Relaxed structures: Cmc21 Al4CO4(110) on I-42d CuBS2(103)

2 cells of Al4CO4(110) on 2 of CuBS2(103), with [1-10] along [010]; the film is strained by −3.0% and −3.9% in the plane and +2.9% along its normal. The learned potential PET-MAD placed the film on the substrate, for up to three pairs of terminations. DFT then relaxed up to 6 Å on each side of the interface, with the rest of the substrate held and the rest of the film rigid, and the same atoms of each slab alone.

The interface (64 Al, 28 B, 16 C, 28 Cu, 64 O and 56 S atoms), relaxed in r2SCAN+rVV10:
256
Lattice="4.9743 0 0 0 17.4331 0 0 0 51.84" pbc="T T F"
S 1.217 3.011 6.58
S 3.704 11.728 6.58
S 0.95 0.048 7.384
S 3.437 8.765 7.384
B 0.415 1.846 7.591
B 2.902 10.563 7.591
Cu 2.372 3.895 8.306
S 3.719 5.816 8.292
Cu 4.859 12.611 8.306
S 1.231 14.533 8.292
B 2.723 7.382 8.411
B 0.236 16.099 8.411
S 4.021 2.274 8.825
S 1.534 10.991 8.825
Cu 2.428 0.672 9.067
Cu 4.916 9.389 9.067
S 1.145 7.501 9.302
S 3.632 16.218 9.302
B 4.961 5.953 9.775
B 2.474 14.669 9.775
S 1.003 4.37 10.074
S 3.49 13.086 10.074
B 4.944 2.75 10.438
B 2.457 11.467 10.438
S 1.23 1.325 10.87
S 3.717 10.041 10.87
Cu 2.493 8.133 11.001
Cu 0.006 16.85 11.001
S 3.993 6.484 11.383
S 1.506 15.2 11.383
Cu 2.47 4.859 11.703
Cu 4.957 13.575 11.703
S 3.721 2.995 11.902
S 1.234 11.712 11.902
B 2.487 1.565 12.338
B 0 10.282 12.338
S 0.981 8.635 12.66
S 3.468 17.352 12.66
B 0 6.988 12.981
B 2.487 15.705 12.981
S 1.244 5.566 13.439
S 3.731 14.283 13.439
Cu 0 3.695 13.624
Cu 2.487 12.411 13.624
S 1.507 2.048 13.945
S 3.994 10.764 13.945
Cu 0 0.401 14.267
Cu 2.487 9.117 14.267
S 3.731 7.245 14.453
S 1.244 15.962 14.453
B 2.487 5.824 14.91
B 0 14.54 14.91
S 3.468 4.177 15.231
S 0.981 12.893 15.231
B 2.487 2.53 15.553
B 0 11.246 15.553
S 3.731 1.108 16.01
S 1.244 9.825 16.01
Cu 0 7.953 16.196
Cu 2.487 16.669 16.196
S 1.507 6.306 16.517
S 3.994 15.022 16.517
Cu 0 4.659 16.838
Cu 2.487 13.375 16.838
S 1.244 2.787 17.024
S 3.731 11.504 17.024
B 0 1.365 17.481
B 2.487 10.082 17.481
S 3.468 8.435 17.803
S 0.981 17.151 17.803
B 2.487 6.788 18.124
B 0 15.505 18.124
S 3.731 5.366 18.582
S 1.244 14.083 18.582
Cu 2.487 3.494 18.767
Cu 0 12.211 18.767
S 4.003 1.859 19.078
S 1.502 10.566 19.103
Cu 2.533 0.196 19.355
Cu 4.969 8.915 19.416
S 1.258 7.053 19.607
S 3.72 15.753 19.601
B 2.457 14.318 20.017
B 0.013 5.636 20.085
S 1 3.976 20.359
S 3.457 12.698 20.407
B 0.036 2.321 20.683
B 2.466 11.042 20.73
S 1.291 0.889 21.069
S 3.722 9.617 21.162
Cu 2.517 7.734 21.343
Cu 4.972 16.491 21.355
S 1.434 14.794 21.608
S 4.062 6.153 21.714
Cu 2.675 4.373 21.828
S 3.828 2.527 22.198
S 1.158 11.302 22.202
Cu 4.813 13.182 22.163
B 2.458 1.178 22.586
B 4.936 9.814 22.671
B 2.74 15.165 22.856
S 1.103 8.254 23.004
S 3.468 16.849 22.985
B 0.216 6.52 23.38
S 1.5 5.134 23.554
Cu 0.382 3.184 23.725
Cu 2.656 11.754 23.744
S 3.297 13.849 23.967
Cu 0.466 17.204 24.015
S 1.757 1.523 24.246
S 4.158 10.258 24.379
O 4.599 6.562 24.692
Cu 2.149 9.299 24.696
O 0.38 15.464 24.988
Al 1.048 5.546 25.697
Al 1.547 14.384 25.707
Al 3.605 7.52 25.791
Al 4.117 16.09 26.032
O 0.848 12.925 26.264
O 0.347 4.141 26.357
C 2.229 6.642 26.762
O 2.281 9.608 26.797
O 4.7 8.436 26.876
C 2.559 15.512 26.882
O 4.943 17.405 26.862
O 2.405 1.164 27.182
Al 3.911 9.98 27.288
Al 4.041 1.375 27.454
Al 1.384 8.222 27.513
Al 1.626 17.113 27.548
Al 0.679 12.583 27.955
Al 0.628 3.883 28.055
Al 3.06 5.736 28.252
Al 3.1 14.45 28.34
O 2.296 4.177 28.616
C 4.665 11.029 28.635
O 2.302 12.882 28.645
C 4.718 2.39 28.819
O 4.774 5.341 28.755
O 4.801 13.969 28.765
O 1.266 8.489 29.289
O 1.29 17.178 29.331
Al 3.282 3.193 29.744
Al 3.306 11.877 29.709
O 3.013 6.565 29.839
Al 0.696 10.061 29.924
O 3.039 15.196 29.941
Al 0.742 1.334 29.959
Al 4.454 5.736 30.506
O 2.175 10.844 30.521
Al 4.513 14.39 30.529
O 2.202 2.132 30.559
Al 1.881 7.529 30.711
Al 1.9 16.227 30.729
O 3.908 12.809 31.136
O 3.819 4.192 31.152
O 0.419 0.94 31.721
C 0.521 6.694 31.734
O 0.419 9.656 31.721
C 0.521 15.41 31.734
O 2.899 8.509 31.822
O 2.899 17.226 31.822
Al 2.138 1.377 32.155
Al 2.138 10.094 32.155
Al 4.545 8.228 32.418
Al 4.545 16.944 32.418
Al 3.765 3.871 32.925
Al 3.765 12.588 32.925
Al 1.199 5.739 33.192
Al 1.199 14.455 33.192
O 0.435 4.155 33.526
O 0.435 12.871 33.526
C 2.816 2.339 33.609
O 2.918 5.299 33.622
C 2.816 11.055 33.609
O 2.918 14.015 33.622
O 4.442 8.501 34.197
O 4.442 17.217 34.197
Al 1.441 3.163 34.623
Al 1.441 11.879 34.623
Al 3.827 1.345 34.828
O 1.162 6.507 34.794
Al 3.827 10.062 34.828
O 1.162 15.224 34.794
O 0.319 2.138 35.437
Al 2.622 5.701 35.403
O 0.319 10.855 35.437
Al 2.622 14.418 35.403
Al 0.031 7.52 35.608
Al 0.031 16.237 35.608
O 2.004 4.143 36.033
O 2.004 12.86 36.033
O 3.529 0.94 36.609
C 3.631 6.694 36.622
O 3.529 9.656 36.609
C 3.631 15.41 36.622
O 1.035 8.509 36.709
O 1.035 17.226 36.709
Al 0.274 1.377 37.042
Al 0.274 10.094 37.042
Al 2.681 8.228 37.305
Al 2.681 16.944 37.305
Al 1.9 3.871 37.812
Al 1.9 12.588 37.812
Al 4.309 5.739 38.08
Al 4.309 14.455 38.08
O 3.545 4.155 38.413
O 3.545 12.871 38.413
C 0.952 2.339 38.496
O 1.054 5.299 38.51
C 0.952 11.055 38.496
O 1.054 14.015 38.51
O 2.578 8.501 39.085
O 2.578 17.217 39.085
Al 4.557 3.167 39.528
Al 4.557 11.883 39.528
Al 1.955 1.346 39.732
O 4.275 6.5 39.68
Al 1.955 10.063 39.732
O 4.275 15.217 39.68
Al 0.761 5.695 40.291
Al 0.761 14.411 40.291
O 3.41 2.175 40.352
O 3.41 10.892 40.352
Al 3.156 7.533 40.494
Al 3.156 16.249 40.494
O 0.216 4.115 40.933
O 0.216 12.832 40.933
O 1.665 0.934 41.5
C 1.763 6.71 41.481
O 1.665 9.65 41.5
C 1.763 15.427 41.481
O 4.156 8.534 41.572
O 4.156 17.25 41.572
Al 3.384 1.374 41.943
Al 3.384 10.09 41.943
Al 0.807 8.201 42.228
Al 0.807 16.918 42.228
Al 4.961 4.003 42.744
Al 4.961 12.72 42.744
Al 2.504 5.697 42.831
Al 2.504 14.413 42.831
O 4.117 5.433 43.221
O 4.117 14.15 43.221
C 4.086 2.372 43.419
O 1.646 4.265 43.417
C 4.086 11.089 43.419
O 1.646 12.982 43.417
O 0.789 8.487 43.926
O 0.789 17.203 43.926
Al 2.557 3.026 44.29
Al 2.557 11.742 44.29
Al 0.346 1.322 44.438
Al 0.346 10.039 44.438
O 1.511 2.201 45.33
O 1.511 10.918 45.33

The strained slab of Cmc21 Al4CO4(110) alone (64 Al, 16 C and 64 O atoms), relaxed in r2SCAN+rVV10:
144
Lattice="4.9743 0 0 0 17.4331 0 0 0 33.6" pbc="T T F"
O 4.917 6.531 6.589
O 4.917 15.248 6.589
Al 1.11 5.653 7.481
Al 1.11 14.37 7.481
Al 3.882 7.365 7.63
Al 3.882 16.081 7.63
O 0.687 4.099 7.991
O 0.688 12.815 7.991
C 2.346 6.723 8.491
O 4.799 8.616 8.486
C 2.346 15.439 8.491
O 4.799 17.332 8.486
O 2.325 1.07 8.679
O 2.325 9.787 8.679
Al 3.93 1.312 9.106
Al 3.93 10.028 9.106
Al 1.483 8.357 9.168
Al 1.483 17.073 9.168
Al 0.651 3.834 9.696
Al 0.651 12.551 9.696
Al 3.041 5.725 9.976
Al 3.041 14.442 9.976
C 4.671 2.343 10.438
O 2.274 4.17 10.353
O 4.76 5.282 10.413
C 4.671 11.06 10.438
O 2.274 12.887 10.353
O 4.76 13.998 10.413
O 1.254 8.466 10.977
O 1.254 17.183 10.977
Al 3.28 3.174 11.43
Al 3.28 11.891 11.43
Al 0.707 1.327 11.629
O 3.025 6.535 11.559
Al 0.707 10.043 11.629
O 3.025 15.252 11.559
O 2.176 2.118 12.229
Al 4.475 5.704 12.184
O 2.176 10.835 12.229
Al 4.475 14.42 12.184
Al 1.875 7.516 12.393
Al 1.875 16.233 12.393
O 3.852 4.149 12.831
O 3.852 12.865 12.831
O 0.41 0.927 13.403
C 0.511 6.681 13.417
O 0.41 9.643 13.403
C 0.511 15.397 13.417
O 2.89 8.496 13.504
O 2.89 17.213 13.504
Al 2.129 1.364 13.837
Al 2.129 10.081 13.837
Al 4.536 8.215 14.1
Al 4.536 16.931 14.1
Al 3.755 3.858 14.607
Al 3.755 12.575 14.607
Al 1.19 5.726 14.874
Al 1.19 14.442 14.874
O 0.426 4.142 15.208
O 0.426 12.858 15.208
C 2.807 2.326 15.291
O 2.909 5.286 15.305
C 2.807 11.042 15.291
O 2.909 14.002 15.305
O 4.433 8.488 15.88
O 4.433 17.204 15.88
Al 1.431 3.15 16.306
Al 1.431 11.866 16.306
Al 3.818 1.332 16.51
O 1.153 6.494 16.477
Al 3.818 10.049 16.51
O 1.153 15.211 16.477
O 0.309 2.125 17.119
Al 2.613 5.688 17.085
O 0.309 10.842 17.119
Al 2.613 14.405 17.085
Al 0.022 7.507 17.291
Al 0.022 16.224 17.291
O 1.995 4.13 17.715
O 1.995 12.847 17.715
O 3.52 0.927 18.291
C 3.621 6.681 18.304
O 3.52 9.643 18.291
C 3.621 15.397 18.304
O 1.025 8.496 18.392
O 1.025 17.213 18.392
Al 0.265 1.364 18.725
Al 0.265 10.081 18.725
Al 2.671 8.215 18.988
Al 2.671 16.931 18.988
Al 1.891 3.858 19.495
Al 1.891 12.575 19.495
Al 4.3 5.726 19.762
Al 4.3 14.442 19.762
O 3.536 4.142 20.096
O 3.536 12.858 20.096
C 0.943 2.326 20.179
O 1.045 5.286 20.192
C 0.943 11.042 20.179
O 1.045 14.002 20.192
O 2.568 8.488 20.767
O 2.568 17.204 20.767
Al 4.547 3.154 21.211
Al 4.547 11.87 21.211
Al 1.945 1.333 21.415
O 4.265 6.487 21.362
Al 1.945 10.05 21.415
O 4.265 15.204 21.362
O 3.4 2.162 22.034
Al 0.752 5.682 21.973
O 3.4 10.879 22.034
Al 0.752 14.398 21.973
Al 3.147 7.52 22.177
Al 3.147 16.236 22.177
O 0.206 4.102 22.615
O 0.206 12.819 22.615
O 1.656 0.921 23.182
C 1.754 6.697 23.164
O 1.656 9.637 23.182
C 1.754 15.414 23.164
O 4.147 8.521 23.254
O 4.147 17.237 23.254
Al 3.375 1.361 23.625
Al 3.375 10.077 23.625
Al 0.798 8.188 23.91
Al 0.798 16.905 23.91
Al 4.952 3.99 24.426
Al 4.952 12.707 24.426
Al 2.495 5.684 24.513
Al 2.495 14.4 24.513
O 4.108 5.42 24.903
O 4.108 14.137 24.903
C 4.077 2.359 25.101
O 1.636 4.252 25.099
C 4.077 11.076 25.101
O 1.636 12.969 25.099
O 0.78 8.474 25.608
O 0.78 17.19 25.608
Al 2.547 3.013 25.972
Al 2.547 11.729 25.972
Al 0.337 1.309 26.121
Al 0.337 10.026 26.121
O 1.502 2.188 27.012
O 1.502 10.905 27.012

The interface (64 Al, 28 B, 16 C, 28 Cu, 64 O and 56 S atoms), relaxed in r2SCAN+rVV10:
256
Lattice="4.9743 0 0 0 17.4331 0 0 0 53.76" pbc="T T F"
S 4.238 2.292 7.418
S 1.751 11.009 7.418
Cu 2.61 3.634 7.661
Cu 0.122 12.35 7.661
S 1.152 7.346 7.801
S 3.639 16.063 7.801
Cu 2.885 0.681 8.175
Cu 0.398 9.398 8.175
S 0.986 4.412 8.797
S 3.473 13.129 8.797
B 0.377 6.157 8.857
B 2.864 14.873 8.857
B 4.932 2.713 9.124
B 2.445 11.429 9.124
S 1.232 1.282 9.585
Cu 2.366 8.104 9.616
S 3.719 9.999 9.585
Cu 4.853 16.821 9.616
S 4.014 6.516 10.125
S 1.527 15.232 10.125
Cu 2.5 4.856 10.417
Cu 0.013 13.572 10.417
S 3.738 2.974 10.643
S 1.251 11.691 10.643
B 2.47 1.548 11.069
B 4.957 10.265 11.069
S 0.994 8.628 11.39
S 3.481 17.345 11.39
B 4.972 7.001 11.75
B 2.485 15.717 11.75
S 1.248 5.566 12.181
S 3.735 14.282 12.181
Cu 0.002 3.692 12.376
Cu 2.489 12.409 12.376
S 1.507 2.048 12.69
S 3.994 10.764 12.69
Cu 0 0.401 13.011
Cu 2.487 9.117 13.011
S 3.731 7.245 13.197
S 1.244 15.962 13.197
B 2.487 5.824 13.654
B 0 14.54 13.654
S 3.468 4.177 13.976
S 0.981 12.893 13.976
B 2.487 2.53 14.297
B 0 11.246 14.297
S 3.731 1.108 14.754
S 1.244 9.825 14.754
Cu 0 7.953 14.94
Cu 2.487 16.669 14.94
S 1.507 6.306 15.261
S 3.994 15.022 15.261
Cu 0 4.659 15.583
Cu 2.487 13.375 15.583
S 1.244 2.787 15.768
S 3.731 11.504 15.768
B 0 1.365 16.226
B 2.487 10.082 16.226
S 3.468 8.435 16.547
S 0.981 17.151 16.547
B 2.487 6.788 16.869
B 0 15.505 16.869
S 3.731 5.366 17.326
S 1.244 14.083 17.326
Cu 2.487 3.494 17.512
Cu 0 12.211 17.512
S 3.994 1.847 17.833
S 1.507 10.564 17.833
Cu 2.487 0.2 18.154
Cu 0 8.917 18.154
S 1.244 7.045 18.34
S 3.731 15.762 18.34
B 0 5.623 18.797
B 2.487 14.34 18.797
S 0.981 3.976 19.119
S 3.468 12.693 19.119
B 2.472 11.044 19.432
B 0.006 2.322 19.465
S 3.681 9.585 19.829
S 1.27 0.919 19.922
Cu 2.466 7.718 20.092
Cu 4.962 16.507 20.072
S 4.002 6.103 20.424
S 1.475 14.845 20.367
Cu 2.474 4.438 20.767
Cu 4.942 13.207 20.816
S 1.173 11.28 20.871
S 3.762 2.58 20.963
B 4.883 9.845 21.282
B 2.513 1.15 21.444
S 0.976 8.262 21.689
S 3.497 16.931 21.711
B 0.004 6.661 22.027
B 2.437 15.365 21.966
S 3.536 13.807 22.432
S 1.234 5.145 22.509
Cu 0.145 3.197 22.675
Cu 2.258 11.983 22.736
S 3.859 10.378 22.825
S 1.597 1.564 23.071
B 0.164 13.872 23.258
S 1.203 15.411 23.447
Cu 0.045 17.33 23.371
B 2.794 5.27 23.454
S 3.763 6.839 23.533
Cu 2.39 8.711 23.456
B 0.188 10.754 24.087
S 3.635 3.836 24.278
S 0.782 12.513 24.376
B 2.7 2.059 24.706
S 0.735 9.316 24.989
S 3.99 0.735 25.135
O 1.908 2.463 25.82
O 2.56 11.428 26.012
Al 0.632 1.5 26.842
Al 3.148 3.6 26.81
Al 1.377 10.524 26.888
Al 3.632 12.344 26.95
O 2.579 5.097 27.356
O 3.105 13.9 27.384
O 1.995 0.746 27.842
C 4.466 2.671 27.834
O 2.269 9.348 27.88
C 4.875 11.254 27.884
O 4.645 17.238 27.924
O 4.721 8.194 28.048
Al 1.353 7.969 28.477
Al 3.915 9.646 28.536
Al 1.193 16.769 28.518
Al 3.596 1.084 28.566
Al 2.877 5.415 29.056
Al 2.97 14.178 29.08
Al 0.322 3.581 29.297
Al 0.437 12.281 29.368
O 4.539 5.146 29.662
O 4.598 13.846 29.729
O 2.041 3.985 29.8
C 2.005 6.926 29.84
O 2.123 12.766 29.841
C 1.975 15.688 29.784
O 3.607 9.534 30.349
O 3.485 0.835 30.355
Al 0.576 6.112 30.785
Al 0.605 14.84 30.809
O 0.306 2.744 30.893
Al 3.016 7.966 31.001
O 0.347 11.522 30.973
Al 2.975 16.688 31.011
Al 1.75 3.573 31.555
O 4.471 7.167 31.617
Al 1.803 12.33 31.587
O 4.46 15.905 31.588
Al 4.151 1.782 31.767
Al 4.175 10.502 31.765
O 1.121 5.121 32.205
O 1.189 13.898 32.215
C 2.796 2.613 32.793
O 2.694 8.367 32.78
C 2.796 11.329 32.793
O 2.694 17.083 32.78
O 0.2 0.797 32.881
O 0.2 9.514 32.881
Al 4.413 7.929 33.214
Al 4.413 16.646 33.214
Al 1.846 1.079 33.477
Al 1.846 9.796 33.477
Al 1.065 5.436 33.984
Al 1.065 14.152 33.984
Al 3.474 3.568 34.251
Al 3.474 12.284 34.251
O 2.71 5.152 34.584
O 2.71 13.869 34.584
O 0.219 4.008 34.681
C 0.117 6.968 34.668
O 0.219 12.725 34.681
C 0.117 15.684 34.668
O 1.743 0.806 35.257
O 1.743 9.523 35.257
Al 3.716 6.144 35.682
Al 3.716 14.861 35.682
O 3.437 2.8 35.853
Al 1.128 7.961 35.887
O 3.437 11.516 35.853
Al 1.128 16.678 35.887
Al 4.897 3.605 36.462
O 2.594 7.168 36.496
Al 4.897 12.322 36.462
O 2.594 15.885 36.496
Al 2.306 1.787 36.667
Al 2.306 10.503 36.667
O 4.279 5.164 37.092
O 4.279 13.88 37.092
C 0.931 2.613 37.681
O 0.83 8.367 37.668
C 0.931 11.329 37.681
O 0.83 17.083 37.668
O 3.31 0.797 37.768
O 3.31 9.514 37.768
Al 2.549 7.929 38.101
Al 2.549 16.646 38.101
Al 4.956 1.079 38.364
Al 4.956 9.796 38.364
Al 4.175 5.436 38.871
Al 4.175 14.152 38.871
Al 1.61 3.568 39.139
Al 1.61 12.284 39.139
O 0.846 5.152 39.472
O 0.846 13.869 39.472
O 3.329 4.008 39.569
C 3.227 6.968 39.555
O 3.329 12.725 39.569
C 3.227 15.684 39.555
O 4.853 0.806 40.144
O 4.853 9.523 40.144
Al 1.857 6.14 40.587
Al 1.857 14.856 40.587
O 1.575 2.806 40.739
O 1.575 11.523 40.739
Al 4.23 7.96 40.791
Al 4.23 16.677 40.791
Al 3.036 3.612 41.35
Al 3.036 12.328 41.35
O 0.71 7.132 41.411
O 0.71 15.848 41.411
Al 0.457 1.774 41.553
Al 0.457 10.49 41.553
O 2.491 5.191 41.992
O 2.491 13.908 41.992
C 4.038 2.596 42.541
C 4.038 11.313 42.541
O 1.457 0.773 42.631
O 3.94 8.373 42.559
O 1.457 9.49 42.631
O 3.94 17.089 42.559
Al 0.685 7.933 43.002
Al 0.685 16.649 43.002
Al 3.082 1.105 43.287
Al 3.082 9.822 43.287
Al 2.262 5.303 43.803
Al 2.262 14.02 43.803
Al 4.779 3.61 43.89
Al 4.779 12.327 43.89
O 1.418 3.874 44.28
O 1.418 12.59 44.28
O 3.921 5.042 44.476
C 1.387 6.934 44.478
O 3.921 13.758 44.476
C 1.387 15.651 44.478
O 3.064 0.82 44.985
O 3.064 9.536 44.985
Al 4.832 6.281 45.349
Al 4.832 14.998 45.349
Al 2.621 7.984 45.497
Al 2.621 16.701 45.497
O 3.786 7.106 46.389
O 3.786 15.822 46.389
